Relaxed structures from a DFT study of an O vacancy near the interface of amorphous HfO2 on amorphous Al2O3

They can include metastable forms and reference structures, such as a clean host or a free molecule. Learned potentials proposed many of the starting structures, and made any amorphous part.

A periodic cell (Al52Hf40O157, charge +2), relaxed in HSE06:
249
Lattice="11 0 0 0 11 0 0 0 23.3476" pbc="T T T"
Al 3.385 7.139 0.04
O 0.826 4.507 0.168
Hf 0.123 6.548 0.254
Hf 1.261 9.481 0.338
Hf 4.8 2.275 0.408
O 9.719 3.117 0.539
O 3.808 5.424 0.549
O 2.485 0.142 0.566
Hf 8.226 1.887 0.817
Hf 8.252 9.109 0.99
Hf 4.604 9.949 0.983
O 1.829 7.593 1.149
O 10.176 8.294 1.136
O 4.545 7.783 1.321
O 8.745 0.05 1.408
O 7.4 5.418 1.488
O 1.067 1.948 1.683
O 6.445 9.853 1.73
O 5.159 3.717 1.916
O 4.468 1.169 2.002
O 10.2 5.645 1.981
Hf 5.224 5.751 2.029
Hf 0.125 3.78 2.165
O 1.02 9.79 2.377
O 7.081 1.754 2.554
O 3.558 9.946 2.672
Hf 2.431 0.729 2.764
O 1.667 4.444 3.064
Hf 2.818 8.086 3.11
O 8.469 9.057 3.122
Hf 10.637 8.378 3.179
Hf 8.438 5.318 3.25
O 3.798 6.362 3.368
Hf 7.404 10.901 3.383
O 9.549 3.525 3.48
O 6.553 6.463 3.566
Hf 5.324 2.627 3.659
O 1.122 7.211 3.716
O 3.513 1.861 4.137
O 9.379 6.963 4.157
O 7.136 3.983 4.253
O 8.997 0.599 4.44
O 1.303 0.848 4.436
O 4.559 4.308 4.508
Hf 2.59 5.184 4.646
Hf 7.447 7.949 4.731
O 6.365 9.767 4.702
Hf 8.419 2.548 5.024
O 3.155 8.58 4.99
O 10.744 9.189 4.987
O 6.493 1.563 5.096
Hf 10.786 0.141 5.482
O 1.906 3.523 5.58
Hf 5.712 5.593 5.659
O 7.727 6.085 5.798
O 5.742 7.621 5.868
Hf 4.612 9.295 6.041
O 4.187 0.282 6.073
Hf 2.634 1.644 6.102
O 10.038 5.1 6.139
O 1.303 6.06 6.061
Hf 10.488 7.185 6.108
O 10.291 2.105 6.17
O 8.57 8.612 6.216
O 3.797 5.872 6.461
O 1.407 0.033 6.833
O 8.095 3.178 6.884
O 4.353 2.823 6.97
Hf 0.618 4.125 7.019
Hf 5.651 1.24 7.188
O 0.884 8.205 7.318
O 9.885 10.637 7.395
O 7.711 0.819 7.496
O 6.26 5.002 7.528
Hf 8.403 5.114 7.493
Hf 7.913 9.834 7.583
Hf 2.518 6.957 7.661
O 5.869 10.118 7.676
O 1.595 2.431 7.832
O 3.674 8.699 7.844
O 9.562 6.93 7.876
Hf 9.403 1.801 8.075
O 10.054 3.803 8.423
O 1.49 5.323 8.405
Hf 0.623 9.945 8.353
Hf 4.861 4.031 8.617
O 3.848 0.786 8.667
O 5.969 2.353 8.928
O 4.108 5.889 9.32
O 10.978 0.811 9.357
O 8.355 9.237 9.381
Hf 4.247 9.925 9.43
O 8.351 5.475 9.546
Hf 2.194 1.649 9.607
O 3.169 3.502 9.678
O 2.095 10.329 9.746
O 2.201 7.293 9.921
Hf 9.386 7.321 9.885
O 10.958 8.675 9.902
O 8.834 2.166 9.971
O 5.743 8.462 10.031
Hf 2.181 5.212 10.288
O 5.821 10.946 10.423
Hf 9.564 4.039 10.512
O 0.761 3.811 10.605
O 5.603 3.972 10.805
Hf 5.567 1.89 10.873
Hf 4.496 7.138 10.88
O 10.473 6.05 11.04
Hf 7.209 9.603 11.065
O 3.578 8.947 11.247
Hf 10.183 0.807 11.282
O 3.682 1.518 11.261
Hf 1.469 8.838 11.322
O 8.337 7.879 11.52
O 1.249 1.44 11.57
O 8.23 0.254 11.784
O 8.231 4.434 12.046
Al 6.512 4.781 12.024
O 3.167 5.947 12.022
O 6.111 6.51 12.026
O 10.098 2.67 12.078
O 10.971 10.084 12.114
Al 0.797 3.146 12.255
Al 2.698 1.186 12.722
O 6.462 1.987 12.714
Al 10.704 6.244 12.794
O 1.082 7.413 12.847
Al 7.449 7.333 12.989
O 6.779 9.117 13.009
O 0.543 4.72 13.167
Al 8.137 1.359 13.287
O 2.06 10.527 13.311
O 2.11 2.81 13.442
O 4.248 0.572 13.599
O 9.834 0.749 13.646
O 9.023 6.324 13.604
Al 2.688 6.609 13.644
O 6.556 4.605 13.822
Al 8.344 4.539 13.947
Al 0.289 10.645 13.903
O 3.483 8.217 14.041
Al 5.553 1.532 14.17
O 8.58 2.807 14.294
Al 3.521 10.026 14.28
O 4.318 5.901 14.477
O 7.006 0.528 14.73
Al 1.425 4.034 14.722
O 6.707 7.301 14.748
Al 6.812 9.65 14.676
Al 10.116 2.052 15.015
Al 5.332 4.634 15.049
Al 4.85 7.545 15.037
O 0.704 1.102 15.134
O 1.897 5.79 15.089
O 10.805 9.536 15.198
O 5.088 2.848 15.261
O 10.757 3.738 15.425
O 5.177 9.488 15.352
O 8.252 9.124 15.526
O 8.376 5.157 15.841
O 3.112 10.85 15.802
Al 8.169 7.272 15.895
O 2.328 3.15 16.036
Al 2.139 1.306 16.1
O 9.225 1.068 16.18
O 9.931 7.018 16.286
Al 9.353 10.305 16.334
Al 10.175 5.102 16.499
Al 0.052 8.374 16.497
Al 7.454 1.065 16.593
O 4.315 7.351 16.7
O 5.788 4.731 16.842
Al 2.194 6.191 16.818
O 5.51 0.814 16.955
Al 5.361 2.567 17.047
Al 4.423 10.336 16.975
O 7.16 2.688 17.242
O 1.604 7.859 17.182
Al 7.611 4.419 17.271
O 0.668 5.423 17.392
O 7.32 7.37 17.503
O 10.393 9.674 17.61
O 7.928 10.713 17.585
O 2.573 1.505 17.787
Al 2.519 3.35 17.805
Al 5.567 7.683 17.841
O 3.151 5.138 17.873
O 9.555 4.197 18.005
O 5.533 9.405 18.153
O 3.007 10.037 18.189
O 4.358 3.145 18.41
Al 4.861 4.99 18.412
Al 2.123 8.641 18.694
O 7.537 5.219 18.878
Al 7.007 10.053 18.871
O 1.194 3.471 19.012
Al 0.215 4.974 19.076
O 5.218 6.577 19.139
Al 8.053 7.057 19.187
Al 10.724 10.388 19.18
Al 2.745 0.448 19.281
O 9.748 6.652 19.518
O 0.93 0.587 19.572
Al 8.793 4.252 19.628
O 0.618 8.942 19.653
O 7.936 8.86 19.719
O 1.154 6.194 19.985
O 3.031 7.922 19.989
O 6.69 0.373 20.073
O 9.511 0.162 20.219
O 5.391 4.4 20.184
O 2.832 1.926 20.333
Al 1.107 2.243 20.267
O 7.831 2.963 20.401
Al 4.026 3.179 20.381
Al 0.012 7.478 20.45
Al 8.127 1.241 20.555
O 10.254 4.149 20.58
O 3.82 10.581 20.551
Al 2.733 6.296 20.796
O 7.267 6.901 20.804
Al 5.737 6.054 20.887
O 3.049 4.508 21.119
Al 4.056 8.831 21.154
Al 5.314 0.224 21.263
O 5.167 2.206 21.359
Al 6.474 3.454 21.502
Al 7.374 8.531 21.496
O 5.758 9.324 21.51
O 4.38 6.933 21.7
O 0.566 2.426 21.946
Al 9.694 10.867 22.019
O 0.116 8.014 22.144
O 6.556 5.058 22.23
O 8.575 1.199 22.254
O 8.593 9.569 22.34
Al 10.455 3.874 22.396
O 2.015 6.321 22.441
O 9.518 5.539 22.688
O 3.201 8.947 22.799
O 0.223 10.98 22.807
Al 2.574 4.549 22.902
O 5.232 0.373 23.027
O 2.929 2.786 23.223
O 6.725 2.753 23.192
Al 7.816 5.881 23.157
O 7.423 7.615 23.239
Al 1.456 1.551 23.307

A periodic cell (Al52Hf40O157, charge +1, net moment 1 μB), relaxed in HSE06:
249
Lattice="11 0 0 0 11 0 0 0 23.3476" pbc="T T T"
Al 3.388 7.171 0.032
O 0.827 4.523 0.163
Hf 0.124 6.564 0.285
Hf 1.227 9.511 0.343
Hf 4.754 2.321 0.435
O 2.45 0.174 0.532
O 9.724 3.086 0.505
O 3.851 5.445 0.503
O 7.289 7.315 0.488
Hf 8.194 1.883 0.801
Hf 8.15 8.988 1.027
Hf 4.567 10.004 0.967
O 10.138 8.268 1.148
O 1.817 7.621 1.158
O 4.492 7.814 1.345
O 8.663 0.03 1.408
O 7.478 5.015 1.556
O 1.049 1.962 1.688
O 6.388 9.851 1.745
Hf 5.346 5.8 1.922
O 4.43 1.165 1.997
O 5.094 3.752 1.969
O 10.209 5.638 1.99
Hf 0.117 3.779 2.174
O 0.931 9.876 2.352
O 7.066 1.76 2.576
O 3.484 9.938 2.636
Hf 2.39 0.722 2.763
O 1.659 4.443 3.078
Hf 2.909 8.015 3.076
O 8.476 9.057 3.134
Hf 10.67 8.394 3.172
Hf 8.453 5.277 3.307
O 3.9 6.282 3.339
Hf 7.419 10.896 3.352
O 9.568 3.498 3.521
O 6.633 6.476 3.479
Hf 5.312 2.624 3.679
O 1.177 7.232 3.685
O 3.505 1.831 4.144
O 9.429 6.973 4.171
O 7.125 3.976 4.314
O 8.99 0.584 4.462
O 1.289 0.854 4.451
O 4.547 4.239 4.615
Hf 2.631 5.154 4.65
Hf 7.479 7.944 4.722
O 6.378 9.759 4.691
O 3.228 8.549 4.95
O 10.77 9.178 5.001
O 6.48 1.568 5.141
Hf 8.409 2.524 5.053
Hf 10.784 0.129 5.497
O 1.915 3.515 5.591
Hf 5.734 5.564 5.665
O 7.753 6.059 5.763
O 5.77 7.594 5.838
Hf 4.651 9.285 6.026
O 4.191 0.265 6.087
Hf 2.641 1.629 6.112
O 10.062 5.098 6.147
O 1.333 6.06 6.052
Hf 10.52 7.185 6.102
O 10.289 2.09 6.188
O 8.578 8.613 6.221
O 3.821 5.875 6.473
O 1.413 0.025 6.845
O 8.109 3.178 6.909
O 4.346 2.807 7.005
Hf 0.637 4.127 7.032
Hf 5.657 1.235 7.2
O 0.91 8.202 7.331
O 9.9 10.629 7.412
O 7.73 0.82 7.52
O 6.277 5.005 7.533
Hf 8.428 5.114 7.496
Hf 7.933 9.832 7.594
Hf 2.549 6.956 7.67
O 5.892 10.109 7.676
O 1.596 2.424 7.841
O 3.703 8.692 7.836
O 9.577 6.934 7.871
Hf 9.423 1.803 8.09
O 10.062 3.809 8.431
O 1.5 5.334 8.411
Hf 0.635 9.934 8.374
Hf 4.872 4.03 8.632
O 3.868 0.779 8.676
O 5.992 2.355 8.934
O 4.111 5.888 9.321
O 10.982 0.805 9.378
O 8.375 9.231 9.389
Hf 4.268 9.915 9.432
O 8.373 5.476 9.546
Hf 2.204 1.641 9.616
O 3.174 3.499 9.689
O 2.113 10.331 9.752
O 2.232 7.301 9.944
Hf 9.414 7.328 9.883
O 10.984 8.674 9.93
O 8.871 2.176 10.002
O 5.766 8.446 10.036
Hf 2.185 5.219 10.299
O 5.835 10.934 10.43
Hf 9.562 4.054 10.536
O 0.762 3.801 10.573
O 5.588 3.976 10.792
Hf 5.559 1.882 10.871
Hf 4.505 7.133 10.891
O 10.486 6.041 11.039
Hf 7.226 9.592 11.079
O 3.615 8.953 11.248
Hf 10.167 0.842 11.296
O 3.681 1.477 11.254
Hf 1.502 8.882 11.369
O 8.35 7.853 11.512
O 1.254 1.442 11.584
O 8.219 0.272 11.769
O 3.176 5.943 12.031
O 6.109 6.479 12.048
O 10.143 2.686 12.14
O 8.202 4.408 12.057
Al 6.474 4.735 12.062
O 10.947 10.108 12.11
Al 0.847 3.164 12.226
Al 2.696 1.19 12.73
O 6.424 2.068 12.695
Al 10.711 6.251 12.793
O 1.079 7.431 12.853
Al 7.458 7.309 12.986
O 6.822 9.079 13.013
O 0.608 4.752 13.118
O 2.094 10.425 13.202
Al 8.075 1.31 13.327
O 2.213 2.899 13.36
O 9.029 6.289 13.589
O 4.196 0.635 13.656
O 9.762 0.693 13.715
Al 2.686 6.594 13.655
O 6.522 4.565 13.864
Al 0.292 10.633 13.873
Al 8.317 4.512 13.961
O 3.507 8.177 14.008
Al 5.578 1.536 14.181
O 8.586 2.784 14.304
Al 3.54 9.998 14.251
O 6.968 0.473 14.527
O 4.294 5.85 14.514
Al 1.467 4.05 14.662
Al 6.802 9.711 14.668
O 0.843 1.174 14.841
O 6.732 7.302 14.753
Al 10.188 2.082 14.888
Al 4.857 7.518 15.032
Al 5.309 4.581 15.12
O 1.842 5.805 15.107
O 10.798 9.614 15.229
O 10.786 3.772 15.343
O 5.148 9.503 15.293
O 5.159 2.763 15.411
O 8.188 9.231 15.661
O 8.36 5.127 15.849
O 3.035 10.77 15.775
Al 8.157 7.356 15.911
Al 2.15 1.296 16.013
O 2.333 3.159 15.986
O 9.902 7.035 16.243
O 9.703 1.259 16.374
Al 9.271 10.488 16.405
Al 10.103 5.026 16.454
Al 10.962 8.436 16.517
O 4.306 7.409 16.691
Al 2.026 6.166 16.835
O 5.775 4.915 16.853
Al 4.312 10.218 16.983
Al 5.415 2.306 17.171
O 1.504 7.833 17.209
Al 7.496 4.546 17.301
O 5.247 0.645 17.427
O 7.089 2.793 17.438
O 0.49 5.389 17.475
O 7.324 7.302 17.488
O 8.029 0.159 17.636
Al 8.613 1.888 17.603
O 10.299 9.699 17.647
O 2.481 1.5 17.721
Al 2.528 3.315 17.761
O 9.34 3.753 17.847
Al 5.589 7.641 17.82
O 3.057 5.157 17.851
O 5.509 9.339 18.076
O 2.925 10.01 18.177
O 4.336 3.182 18.372
Al 4.783 5.008 18.374
Al 6.824 10.368 18.619
Al 2.1 8.608 18.698
O 7.728 5.294 18.925
O 1.233 3.482 19.015
O 5.222 6.559 19.134
Al 2.742 0.459 19.217
Al 0.372 5.007 19.207
Al 8.077 7.159 19.184
Al 10.714 10.385 19.218
O 9.764 6.912 19.55
O 7.75 9.037 19.456
O 0.911 0.612 19.552
Al 8.807 4.084 19.574
O 0.674 8.996 19.686
O 1.201 6.298 20.018
O 3.074 7.95 19.978
O 6.679 0.447 20.09
Al 1.12 2.228 20.248
O 5.417 4.426 20.18
O 2.848 1.946 20.273
Al 4.029 3.218 20.36
O 9.522 10.958 20.365
Al 8.228 1.25 20.476
O 10.284 4.255 20.503
Al 0.038 7.579 20.502
O 3.813 10.63 20.514
O 7.864 3.014 20.591
Al 2.797 6.35 20.823
O 7.248 7.108 20.831
Al 5.792 6.11 20.887
O 3.045 4.545 21.099
Al 4.034 8.906 21.145
Al 7.295 8.825 21.151
Al 5.285 0.327 21.255
O 5.128 2.266 21.386
Al 6.457 3.491 21.547
O 5.704 9.42 21.555
O 4.402 6.968 21.701
O 0.546 2.453 21.909
Al 9.582 10.76 22.134
O 6.605 5.119 22.224
O 0.151 8.087 22.198
O 8.48 1.117 22.262
Al 10.453 3.896 22.388
O 2.022 6.347 22.448
O 8.467 9.402 22.365
O 9.534 5.535 22.697
O 3.189 8.976 22.791
O 0.132 0 22.877
Al 2.576 4.577 22.893
O 5.187 0.436 23.027
O 2.887 2.813 23.215
O 6.675 2.79 23.233
Al 1.403 1.572 23.307
Al 7.858 5.739 23.311

A periodic cell (Al52Hf40O157, charge +1, net moment 1 μB), relaxed in HSE06:
249
Lattice="11 0 0 0 11 0 0 0 23.3476" pbc="T T T"
Al 3.317 7.135 0.025
O 0.78 4.513 0.158
Hf 0.077 6.56 0.233
Hf 1.175 9.494 0.348
O 2.418 0.157 0.539
Hf 4.714 2.394 0.459
O 9.692 3.077 0.505
O 3.81 5.422 0.489
O 7.181 7.25 0.57
Hf 8.163 1.856 0.743
Hf 4.536 9.956 0.906
Hf 8.088 8.947 1.019
O 10.104 8.27 1.114
O 1.754 7.577 1.17
O 4.439 7.802 1.309
O 8.606 -0.001 1.407
O 7.48 4.971 1.544
O 1.02 1.952 1.687
O 6.34 9.821 1.738
Hf 5.351 5.854 1.893
O 4.382 1.273 2.035
O 5.103 3.808 1.978
O 10.209 5.669 1.997
Hf 0.101 3.777 2.154
O 0.952 9.792 2.381
O 7.048 1.752 2.57
O 3.507 9.951 2.604
Hf 2.395 0.733 2.743
O 1.657 4.425 3.053
Hf 2.875 8.042 3.061
Hf 10.661 8.297 3.138
O 8.455 9.022 3.117
Hf 8.434 5.26 3.279
O 3.891 6.319 3.326
Hf 7.408 10.882 3.309
O 9.558 3.499 3.514
O 6.628 6.466 3.472
Hf 5.291 2.638 3.663
O 1.188 7.174 3.727
O 3.487 1.841 4.161
O 9.406 6.946 4.184
O 7.114 3.981 4.314
O 8.966 0.574 4.448
O 1.268 0.855 4.42
O 4.517 4.256 4.608
Hf 2.604 5.184 4.609
Hf 7.463 7.938 4.716
O 6.374 9.759 4.687
O 3.206 8.593 4.93
Hf 8.389 2.519 5.026
O 10.752 9.145 4.955
O 6.452 1.597 5.156
Hf 10.767 0.101 5.444
O 1.899 3.53 5.562
Hf 5.71 5.558 5.671
O 7.724 6.068 5.795
O 5.736 7.587 5.807
Hf 4.644 9.29 6.005
O 4.185 0.272 6.091
Hf 2.623 1.636 6.067
O 10.05 5.1 6.145
O 1.321 6.051 6.072
Hf 10.508 7.179 6.089
O 10.286 2.075 6.163
O 8.567 8.604 6.218
O 3.809 5.871 6.49
O 1.419 0.02 6.793
O 8.112 3.176 6.894
O 4.336 2.819 7.021
Hf 0.641 4.129 7.012
Hf 5.649 1.246 7.186
O 0.903 8.197 7.317
O 9.906 10.619 7.379
O 7.725 0.82 7.525
Hf 8.419 5.112 7.488
O 6.263 5.006 7.555
Hf 7.938 9.833 7.587
Hf 2.533 6.937 7.678
O 5.893 10.094 7.674
O 1.627 2.43 7.816
O 3.706 8.672 7.834
O 9.574 6.931 7.874
Hf 9.425 1.81 8.041
Hf 0.674 9.943 8.318
O 10.061 3.803 8.415
O 1.511 5.295 8.418
Hf 4.848 4.04 8.635
O 3.922 0.753 8.67
O 6.002 2.383 8.925
O 0.04 0.821 9.281
O 4.088 5.916 9.338
O 8.399 9.243 9.385
Hf 4.33 9.88 9.406
Hf 2.278 1.636 9.565
O 8.4 5.461 9.563
O 3.143 3.527 9.723
O 2.151 10.302 9.723
O 2.092 7.282 9.919
Hf 9.447 7.345 9.871
O 10.96 8.754 9.928
O 8.929 2.159 10.008
O 5.829 8.429 10.055
Hf 2.119 5.236 10.331
O 5.91 10.931 10.424
Hf 9.563 4.055 10.516
O 0.684 3.789 10.622
O 5.623 3.992 10.807
Hf 5.647 1.886 10.861
Hf 4.608 7.075 10.911
O 10.536 6.056 11.016
Hf 7.286 9.6 11.093
Hf 10.259 0.785 11.162
O 3.769 1.497 11.215
O 3.64 8.872 11.187
Hf 1.538 8.835 11.297
O 1.342 1.431 11.49
O 8.404 7.86 11.516
O 8.357 0.235 11.833
O 3.202 5.963 12.02
O 8.282 4.353 12.085
Al 6.549 4.694 12.087
O 6.2 6.449 12.065
O 0.001 10.161 12.139
Al 0.837 3.09 12.246
O 10.195 2.419 12.301
Al 2.783 1.199 12.672
O 6.522 2.081 12.679
Al 10.744 6.24 12.779
O 1.115 7.421 12.828
Al 7.527 7.311 13.002
O 6.863 9.082 13.015
O 0.593 4.708 13.11
O 2.173 10.482 13.21
Al 8.169 1.266 13.368
O 2.213 2.848 13.365
O 4.284 0.655 13.602
O 9.074 6.283 13.568
Al 2.736 6.626 13.646
O 6.578 4.551 13.885
Al 0.415 10.619 13.853
Al 8.373 4.503 14.012
O 3.557 8.211 13.993
O 9.642 0.411 14.17
Al 5.639 1.58 14.157
Al 3.621 10.04 14.247
O 8.649 2.756 14.318
O 6.971 0.488 14.534
O 4.363 5.877 14.491
Al 1.477 4.063 14.661
Al 6.838 9.733 14.665
O 6.79 7.355 14.774
O 0.819 1.159 14.898
Al 10.19 2.093 14.999
Al 4.896 7.544 15.035
Al 5.356 4.6 15.138
O 1.9 5.813 15.076
O 0.003 9.49 15.144
O 5.189 9.518 15.3
O 5.215 2.769 15.427
O 10.808 3.787 15.377
O 8.245 9.324 15.672
O 8.396 5.142 15.832
O 3.146 10.868 15.759
Al 9.605 10.537 15.888
Al 2.195 1.344 16.002
O 2.36 3.181 15.973
Al 8.178 7.459 15.962
O 9.904 7.072 16.255
O 9.653 1.279 16.493
Al 10.139 5.102 16.461
Al 0.002 8.428 16.551
O 4.3 7.402 16.679
Al 2.122 6.198 16.818
O 5.79 4.955 16.865
Al 4.369 10.287 16.996
Al 5.546 2.346 17.192
O 1.565 7.864 17.179
Al 7.526 4.686 17.329
O 7.209 2.913 17.408
O 0.565 5.461 17.427
O 5.464 0.647 17.48
O 7.317 7.276 17.499
O 10.271 9.811 17.47
O 2.526 1.514 17.708
Al 8.762 2.076 17.744
Al 2.555 3.332 17.76
Al 5.575 7.656 17.825
O 9.441 3.991 17.888
O 3.099 5.152 17.859
O 5.52 9.359 18.048
O 2.966 10.05 18.163
O 4.382 3.162 18.35
Al 4.812 4.998 18.407
O 8.101 0.643 18.5
Al 2.107 8.654 18.671
Al 6.733 10.508 18.676
O 1.2 3.497 18.961
O 7.673 5.304 19.022
Al 0.301 5.007 19.143
O 5.218 6.582 19.139
Al 10.618 10.416 19.11
Al 2.676 0.473 19.222
Al 8.01 7.198 19.249
O 7.636 9.069 19.441
O 0.854 0.619 19.469
O 9.705 6.971 19.53
O 0.614 9.014 19.549
Al 8.777 4.062 19.632
O 1.132 6.297 19.988
O 3.013 7.952 19.972
Al 1.008 2.238 20.195
O 5.334 4.44 20.189
O 6.558 0.292 20.33
Al 8.185 1.113 20.347
O 2.764 1.962 20.251
Al 3.953 3.224 20.376
Al 0.007 7.623 20.445
O 9.545 10.842 20.418
O 7.76 2.915 20.5
O 10.262 4.284 20.538
O 3.713 10.619 20.562
Al 2.72 6.333 20.801
Al 5.755 6.125 20.897
O 7.17 7.19 20.888
O 2.96 4.537 21.093
Al 7.164 8.936 21.15
Al 3.942 8.883 21.178
Al 5.143 0.344 21.354
O 5.033 2.28 21.412
Al 6.419 3.452 21.513
O 4.322 6.941 21.691
O 5.559 9.378 21.751
O 0.51 2.433 21.896
O 8.474 1.12 22.221
O 6.602 5.094 22.178
O 0.127 8.115 22.155
Al 9.548 10.737 22.155
Al 10.424 3.871 22.379
O 1.953 6.333 22.435
O 8.371 9.408 22.39
O 9.487 5.533 22.703
O 3.079 8.94 22.797
O 0.085 0.002 22.933
Al 2.522 4.562 22.885
O 5.126 0.49 23.101
O 2.835 2.807 23.219
O 6.644 2.79 23.212
Al 1.357 1.551 23.297
Al 7.815 5.716 23.303

A periodic cell (Al52Hf40O157), relaxed in HSE06:
249
Lattice="11 0 0 0 11 0 0 0 23.3476" pbc="T T T"
Al 3.323 7.166 0.01
O 0.774 4.518 0.153
Hf 0.065 6.554 0.242
Hf 1.185 9.508 0.332
Hf 4.715 2.309 0.436
O 2.413 0.174 0.523
O 9.689 3.071 0.508
O 3.78 5.455 0.514
O 7.179 7.277 0.579
Hf 8.176 1.845 0.773
Hf 8.095 8.959 1.048
Hf 4.529 9.993 0.952
O 10.082 8.244 1.139
O 1.758 7.612 1.152
O 4.437 7.822 1.321
O 8.611 10.995 1.441
O 7.466 4.992 1.575
O 1.014 1.953 1.686
O 6.337 9.832 1.765
Hf 5.347 5.814 1.866
O 4.4 1.157 1.997
O 5.067 3.759 1.961
O 10.183 5.64 1.999
Hf 0.084 3.78 2.156
O 0.887 9.867 2.343
O 7.053 1.754 2.586
O 3.441 9.932 2.62
Hf 2.363 0.722 2.751
O 1.633 4.426 3.073
Hf 2.894 8.001 3.053
Hf 10.659 8.359 3.147
O 8.452 9.037 3.141
Hf 8.433 5.266 3.314
O 3.894 6.277 3.315
Hf 7.401 10.891 3.345
O 9.548 3.493 3.529
O 6.603 6.463 3.489
Hf 5.299 2.63 3.666
O 1.174 7.212 3.692
O 3.492 1.826 4.138
O 9.418 6.964 4.176
O 7.1 3.966 4.325
O 1.274 0.851 4.445
O 8.972 0.57 4.468
O 4.523 4.233 4.613
Hf 2.617 5.157 4.623
Hf 7.467 7.935 4.723
O 6.364 9.75 4.696
O 3.235 8.545 4.928
Hf 8.394 2.512 5.049
O 10.761 9.163 4.979
O 6.461 1.567 5.149
Hf 10.771 0.113 5.484
O 1.911 3.516 5.585
Hf 5.722 5.557 5.648
O 7.748 6.048 5.755
O 5.768 7.588 5.854
O 1.328 6.059 6.048
Hf 4.648 9.281 6.012
O 4.182 0.263 6.088
Hf 2.631 1.626 6.097
O 10.062 5.096 6.145
Hf 10.521 7.184 6.089
O 10.283 2.078 6.18
O 8.57 8.612 6.217
O 3.814 5.881 6.458
O 1.41 0.022 6.83
O 8.113 3.176 6.908
O 4.347 2.809 7.009
Hf 0.641 4.128 7.025
Hf 5.652 1.235 7.194
O 0.91 8.207 7.321
O 9.902 10.624 7.408
O 7.73 0.819 7.511
O 6.276 5.003 7.522
Hf 8.428 5.112 7.488
Hf 7.929 9.832 7.589
Hf 2.547 6.958 7.657
O 5.889 10.109 7.675
O 1.601 2.421 7.838
O 3.703 8.693 7.828
O 9.58 6.936 7.862
Hf 9.425 1.801 8.084
O 10.072 3.804 8.425
O 1.512 5.329 8.402
Hf 0.643 9.94 8.367
Hf 4.885 4.026 8.633
O 3.877 0.778 8.674
O 6 2.352 8.934
O 4.129 5.891 9.316
O 10.99 0.807 9.372
O 8.386 9.236 9.382
Hf 4.284 9.914 9.419
O 8.382 5.477 9.539
Hf 2.224 1.65 9.614
O 3.183 3.509 9.684
O 2.124 10.335 9.743
O 2.227 7.303 9.92
Hf 9.423 7.329 9.873
O 10.989 8.686 9.927
O 8.869 2.179 9.994
O 5.788 8.451 10.024
Hf 2.194 5.231 10.292
O 5.853 10.936 10.428
Hf 9.581 4.051 10.53
O 0.777 3.812 10.58
O 5.618 3.977 10.797
Hf 5.6 1.886 10.882
Hf 4.541 7.13 10.879
O 10.506 6.05 11.024
Hf 7.247 9.601 11.08
O 3.714 1.499 11.249
O 3.628 8.945 11.229
Hf 10.195 0.841 11.293
Hf 1.515 8.885 11.354
O 8.367 7.862 11.502
O 1.284 1.454 11.577
O 8.255 0.268 11.779
O 3.203 5.95 12.01
O 6.14 6.479 12.033
O 10.158 2.684 12.116
O 8.244 4.424 12.058
Al 6.514 4.736 12.068
O 10.986 10.125 12.12
Al 0.858 3.172 12.238
Al 2.736 1.21 12.729
O 6.473 2.075 12.701
Al 10.735 6.262 12.779
O 1.107 7.438 12.825
Al 7.482 7.314 12.982
O 6.831 9.079 13.004
O 0.62 4.763 13.122
O 2.124 10.47 13.23
Al 8.126 1.323 13.343
O 2.224 2.899 13.37
O 4.251 0.643 13.639
O 9.059 6.321 13.575
Al 2.73 6.604 13.628
O 9.803 0.719 13.739
O 6.573 4.576 13.863
Al 0.327 10.672 13.894
Al 8.364 4.529 13.982
O 3.532 8.193 13.992
Al 5.628 1.538 14.19
O 8.628 2.8 14.31
Al 3.577 10.021 14.261
O 7.009 0.461 14.523
O 4.365 5.856 14.476
Al 1.5 4.081 14.686
O 6.748 7.301 14.744
Al 6.827 9.698 14.67
O 0.848 1.197 14.914
Al 10.197 2.103 14.978
Al 4.882 7.523 15.012
Al 5.366 4.592 15.127
O 1.94 5.832 15.072
O 10.824 9.627 15.219
O 5.167 9.491 15.294
O 5.228 2.774 15.411
O 10.822 3.803 15.367
O 8.223 9.187 15.627
O 8.422 5.181 15.818
O 3.086 10.829 15.776
Al 8.196 7.316 15.895
Al 2.188 1.348 16.038
O 2.4 3.194 15.986
O 9.96 7.067 16.224
O 9.665 1.25 16.435
Al 10.232 5.17 16.45
Al 9.289 10.453 16.386
Al 0.029 8.453 16.507
O 4.276 7.33 16.669
Al 2.269 6.257 16.805
O 5.832 4.894 16.864
Al 4.326 10.302 17.006
Al 5.534 2.363 17.18
O 1.599 7.912 17.156
Al 7.592 4.642 17.31
O 5.319 0.692 17.414
O 7.258 2.847 17.383
O 0.72 5.493 17.355
O 7.331 7.199 17.471
O 7.993 0.007 17.603
O 10.333 9.697 17.634
O 2.506 1.547 17.742
Al 8.578 1.692 17.774
Al 2.558 3.381 17.772
Al 5.587 7.615 17.795
O 3.184 5.166 17.887
O 9.626 4.318 17.969
O 5.483 9.321 18.022
O 2.934 10.068 18.192
O 4.418 3.164 18.403
Al 4.892 4.98 18.438
Al 2.101 8.654 18.683
Al 6.803 10.306 18.651
O 1.206 3.529 18.959
Al 0.188 5.008 19.024
O 7.625 5.173 19.025
Al 2.698 0.506 19.241
O 5.293 6.58 19.157
Al 7.998 7.035 19.238
Al 10.705 10.384 19.22
O 0.867 0.645 19.547
O 9.707 6.909 19.512
O 7.625 8.92 19.471
Al 8.801 3.906 19.568
O 0.67 8.99 19.676
O 3.043 7.922 19.946
O 1.105 6.241 19.97
O 6.678 0.427 20.095
Al 1.039 2.304 20.216
O 2.782 1.984 20.287
O 5.365 4.446 20.25
Al 8.259 1.301 20.43
Al 3.992 3.221 20.38
O 9.47 10.844 20.358
O 10.269 4.179 20.534
Al 10.997 7.553 20.452
O 3.784 10.641 20.526
O 7.837 3.048 20.777
Al 2.691 6.314 20.776
Al 5.735 6.111 20.956
O 7.25 7.033 20.952
O 2.995 4.538 21.114
Al 3.981 8.892 21.137
Al 7.242 8.77 21.178
Al 5.277 0.319 21.254
O 5.082 2.265 21.415
Al 6.402 3.504 21.614
O 5.654 9.39 21.563
O 4.329 6.975 21.702
O 0.519 2.424 21.92
Al 9.535 10.69 22.108
O 0.08 8.07 22.162
O 8.471 1.07 22.255
Al 10.399 3.867 22.358
O 6.444 5.119 22.358
O 1.955 6.348 22.425
O 8.397 9.356 22.397
O 9.464 5.528 22.709
O 3.124 8.975 22.776
Al 2.525 4.576 22.892
O 0.07 10.958 22.878
O 5.17 0.421 23.029
O 2.85 2.818 23.233
Al 1.376 1.577 23.297
O 6.637 2.761 23.277
Al 7.798 5.734 23.322
